Relaxed structures: Rb2TiBr6

One point defect at a time was put into Rb2TiBr6: Rb vacancy; Br interstitial; O interstitial. The perfect cell has 36 atoms. Its lattice was held, and the atoms relaxed.

Rb2TiBr6 (Fm-3m), relaxed in r2SCAN+D3(BJ)-ATM:
{"group": "Fm-3m", "cell": {"a": 10.446}, "sites": [["Br", "24e", 0, 0, 0.2406], ["Rb", "8c", 0.25, 0.25, 0.25], ["Ti", "4a", 0, 0, 0]]}

A neutral Rb vacancy in Rb2TiBr6 (Fm-3m), 36-atom cell, spin-polarized, relaxed in r2SCAN:
{"group": "P-43m", "cell": {"a": 10.561}, "sites": [["Br", "12i", 0.0116, 0.2493, 0.2493], ["Br", "12i", 0.2486, 0.2486, 0.488], ["Rb", "1a", 0, 0, 0], ["Rb", "3c", 0, 0.5, 0.5], ["Rb", "3d", 0, 0, 0.5], ["Ti", "4e", 0.2529, 0.2529, 0.2529]]}

A neutral Rb vacancy in Rb2TiBr6 (Fm-3m), 36-atom cell, spin-polarized, relaxed in PBEsol:
{"group": "P-43m", "cell": {"a": 10.403}, "sites": [["Br", "12i", 0.0103, 0.2496, 0.2496], ["Br", "12i", 0.249, 0.249, 0.4906], ["Rb", "1a", 0, 0, 0], ["Rb", "3c", 0, 0.5, 0.5], ["Rb", "3d", 0, 0, 0.5], ["Ti", "4e", 0.2535, 0.2535, 0.2535]]}

A neutral Rb vacancy in Rb2TiBr6 (Fm-3m), 36-atom cell, spin-polarized, relaxed in r2SCAN+D3(BJ)-ATM:
{"group": "P-43m", "cell": {"a": 10.446}, "sites": [["Br", "12i", 0.01, 0.2498, 0.2498], ["Br", "12i", 0.2494, 0.2494, 0.4909], ["Rb", "1a", 0, 0, 0], ["Rb", "3c", 0, 0.5, 0.5], ["Rb", "3d", 0, 0, 0.5], ["Ti", "4e", 0.2536, 0.2536, 0.2536]]}

A neutral Br interstitial in Rb2TiBr6 (Fm-3m), 36-atom cell, spin-polarized, relaxed in r2SCAN:
37
Lattice="10.5612 0 0 0 -10.5612 0 0 0 -10.5612" pbc="T T T"
Br 10.468 -10.511 -8.05
Rb 2.467 -7.951 -8.083
Br 5.216 -5.202 -8.085
Rb 7.917 -7.873 -8.04
Rb 7.78 -2.639 -7.997
Rb 2.545 -2.502 -8.039
Br 10.321 -5.186 -7.804
Br 5.233 -0.098 -7.804
Br 2.795 -10.427 -5.281
Br 5.877 -8.347 -5.281
Br 10.552 -7.624 -5.281
Br 3.792 -6.628 -5.281
Br 7.744 -5.257 -5.281
Ti 10.189 -5.134 -5.281
Br 2.073 -4.543 -5.281
Br 5.16 -2.675 -5.281
Br 10.105 -2.606 -5.281
Br 7.812 -0.315 -5.281
Ti 5.284 -0.23 -5.281
Br 10.321 -5.186 -2.757
Br 5.233 -0.098 -2.757
Rb 7.78 -2.639 -2.564
Br 10.468 -10.511 -2.511
Rb 2.467 -7.951 -2.478
Rb 7.917 -7.873 -2.521
Br 5.216 -5.202 -2.476
Rb 2.545 -2.502 -2.522
Br 2.42 -10.522 0
Br 7.941 -10.522 0
Ti 10.442 -10.537 0
Br 10.458 -7.999 0
Br 5.184 -7.764 0
Br 2.654 -5.234 0
Ti 5.187 -5.231 0
Br 7.713 -5.243 0
Br 5.175 -2.705 0
Br 10.458 -2.477 0

A neutral Br interstitial in Rb2TiBr6 (Fm-3m), 36-atom cell, spin-polarized, relaxed in PBEsol:
37
Lattice="10.4029 0 0 0 -10.4029 0 0 0 -10.4029" pbc="T T T"
Rb 2.43 -7.832 -7.992
Rb 7.791 -7.761 -7.955
Rb 2.5 -2.471 -7.954
Br 10.313 -10.351 -7.904
Br 5.156 -5.106 -7.939
Rb 7.683 -2.58 -7.908
Br 10.165 -5.119 -7.699
Br 5.143 -0.099 -7.699
Br 2.726 -10.258 -5.201
Br 5.776 -8.202 -5.201
Br 0.005 -7.536 -5.201
Br 3.754 -6.51 -5.201
Br 7.585 -5.183 -5.201
Ti 10 -5.082 -5.201
Br 2.062 -4.489 -5.201
Br 5.079 -2.678 -5.201
Br 9.975 -2.567 -5.201
Ti 5.18 -0.264 -5.201
Br 7.695 -0.29 -5.201
Br 10.165 -5.119 -2.704
Br 5.143 -0.099 -2.704
Br 10.313 -10.351 -2.499
Br 5.156 -5.106 -2.464
Rb 7.683 -2.58 -2.495
Rb 2.43 -7.832 -2.41
Rb 7.791 -7.761 -2.448
Rb 2.5 -2.471 -2.449
Br 2.411 -10.364 0
Br 7.794 -10.363 0
Ti 10.288 -10.377 0
Br 10.301 -7.85 0
Br 5.111 -7.661 0
Br 2.601 -5.151 0
Br 7.633 -5.158 0
Ti 5.122 -5.14 0
Br 5.103 -2.629 0
Br 10.301 -2.467 0

A neutral Br interstitial in Rb2TiBr6 (Fm-3m), 36-atom cell, spin-polarized, relaxed in r2SCAN+D3(BJ)-ATM:
37
Lattice="10.4465 0 0 0 -10.4465 0 0 0 -10.4465" pbc="T T T"
Rb 2.436 -7.869 -8.012
Rb 7.83 -7.801 -7.963
Br 5.164 -5.141 -7.975
Rb 2.505 -2.476 -7.964
Br 10.352 -10.4 -7.936
Rb 7.707 -2.598 -7.922
Br 10.226 -5.142 -7.739
Br 5.164 -0.079 -7.739
Br 2.727 -10.321 -5.223
Br 5.809 -8.227 -5.223
Br 10.431 -7.578 -5.223
Br 3.757 -6.547 -5.223
Br 7.64 -5.192 -5.223
Ti 10.073 -5.092 -5.223
Br 2.078 -4.495 -5.223
Br 5.114 -2.665 -5.223
Br 10.027 -2.565 -5.223
Br 7.74 -0.279 -5.223
Ti 5.213 -0.232 -5.223
Br 10.226 -5.142 -2.708
Br 5.164 -0.079 -2.707
Br 10.352 -10.4 -2.51
Rb 7.83 -7.801 -2.483
Br 5.164 -5.141 -2.472
Rb 7.707 -2.598 -2.525
Rb 2.505 -2.476 -2.482
Rb 2.436 -7.869 -2.435
Br 2.417 -10.412 0
Br 7.825 -10.412 0
Ti 10.326 -10.425 0
Br 10.34 -7.888 0
Br 5.129 -7.702 0
Br 2.603 -5.177 0
Ti 5.134 -5.171 0
Br 7.656 -5.185 0
Br 5.12 -2.65 0
Br 10.34 -2.48 0

A neutral O interstitial in Rb2TiBr6 (Fm-3m), 36-atom cell, relaxed in r2SCAN:
37
Lattice="10.5612 0 0 0 -10.5612 0 0 0 -10.5612" pbc="T T T"
Br 10.523 -8.045 -10.452
Br 7.715 -5.279 -10.502
Br 10.523 -2.512 -10.452
Br 2.49 -10.56 -10.446
Br 8.014 -10.56 -10.442
Ti 10.554 -10.56 -10.399
Rb 7.706 -7.884 -7.998
Br 5.096 -5.279 -8.046
Rb 7.706 -2.674 -7.998
Br 10.529 -10.56 -7.925
Rb 2.684 -7.873 -7.949
Rb 2.684 -2.685 -7.949
Br 5.212 -10.56 -7.788
Br 0.09 -5.279 -7.655
Br 8.002 -5.279 -5.539
Ti 5.201 -10.56 -5.274
Br 7.732 -10.56 -5.266
Br 5.183 -8.062 -5.283
Br 5.183 -2.496 -5.283
Br 2.688 -10.56 -5.243
Br 0.01 -7.77 -5.182
Br 0.01 -2.788 -5.182
Ti 0.169 -5.279 -5.147
Br 2.597 -5.279 -4.983
Br 6.445 -5.279 -3.457
Br 5.229 -10.56 -2.744
Br 10.291 -5.279 -2.726
Rb 7.967 -8.173 -2.456
Rb 2.625 -8.003 -2.518
Rb 2.625 -2.554 -2.518
Rb 7.967 -2.385 -2.456
Br 0.005 -10.56 -2.401
O 5.268 -5.279 -1.903
Ti 5.16 -5.279 -0.173
Br 2.622 -5.279 -0.134
Br 5.187 -7.837 -0.033
Br 5.187 -2.721 -0.033

A neutral O interstitial in Rb2TiBr6 (Fm-3m), 36-atom cell, relaxed in PBEsol:
37
Lattice="10.4029 0 0 0 -10.4029 0 0 0 -10.4029" pbc="T T T"
Br 2.472 -10.401 -10.284
Br 7.869 -10.401 -10.278
Br 10.359 -7.905 -10.29
Br 7.611 -5.2 -10.342
Br 10.359 -2.495 -10.29
Ti 10.397 -10.401 -10.23
Rb 7.565 -7.775 -7.896
Br 5.021 -5.2 -7.905
Rb 7.565 -2.625 -7.896
Br 10.368 -10.401 -7.776
Rb 2.644 -7.752 -7.831
Rb 2.644 -2.648 -7.831
Br 5.127 -10.401 -7.693
Br 0.074 -5.2 -7.554
Br 7.915 -5.2 -5.503
Br 2.622 -10.401 -5.159
Ti 5.118 -10.401 -5.196
Br 7.63 -10.401 -5.184
Br 5.096 -7.922 -5.211
Br 5.096 -2.478 -5.211
Br 0.035 -7.671 -5.099
Ti 0.214 -5.2 -5.062
Br 0.035 -2.729 -5.099
Br 2.618 -5.2 -4.916
Br 6.389 -5.2 -3.477
Br 5.147 -10.401 -2.682
Br 10.13 -5.2 -2.671
Rb 2.583 -7.89 -2.473
Rb 2.583 -2.51 -2.473
Br 0 -10.401 -2.375
Rb 7.837 -8.052 -2.398
Rb 7.837 -2.348 -2.398
O 5.196 -5.2 -1.894
Ti 5.07 -5.2 -0.177
Br 2.547 -5.2 -0.117
Br 5.092 -7.741 -0.018
Br 5.092 -2.659 -0.018

A neutral O interstitial in Rb2TiBr6 (Fm-3m), 36-atom cell, relaxed in r2SCAN+D3(BJ)-ATM:
37
Lattice="10.4465 0 0 0 -10.4465 0 0 0 -10.4465" pbc="T T T"
Br 7.639 -5.222 -10.4
Br 2.486 -10.445 -10.336
Br 7.906 -10.445 -10.341
Ti 10.441 -10.445 -10.3
Br 10.407 -7.935 -10.347
Br 10.407 -2.509 -10.347
Rb 7.654 -7.808 -7.904
Br 5.047 -5.222 -7.922
Rb 7.654 -2.636 -7.904
Br 10.411 -10.445 -7.825
Rb 2.642 -7.799 -7.846
Rb 2.642 -2.644 -7.846
Br 5.165 -10.445 -7.726
Br 0.085 -5.222 -7.605
Br 7.909 -5.222 -5.487
Br 2.641 -10.445 -5.189
Ti 5.151 -10.445 -5.219
Br 7.68 -10.445 -5.209
Br 5.133 -7.954 -5.227
Br 5.133 -2.489 -5.227
Br 0.011 -7.71 -5.135
Ti 0.167 -5.222 -5.101
Br 0.011 -2.733 -5.135
Br 2.594 -5.222 -4.941
Br 6.34 -5.222 -3.415
Br 5.175 -10.445 -2.693
Br 10.188 -5.222 -2.68
Rb 2.606 -7.896 -2.493
Rb 2.606 -2.548 -2.493
Br 0.016 -10.445 -2.408
Rb 7.883 -8.078 -2.447
Rb 7.883 -2.366 -2.447
O 5.151 -5.222 -1.883
Br 2.555 -5.222 -0.087
Ti 5.084 -5.222 -0.146
Br 5.13 -7.772 -0.015
Br 5.13 -2.671 -0.015
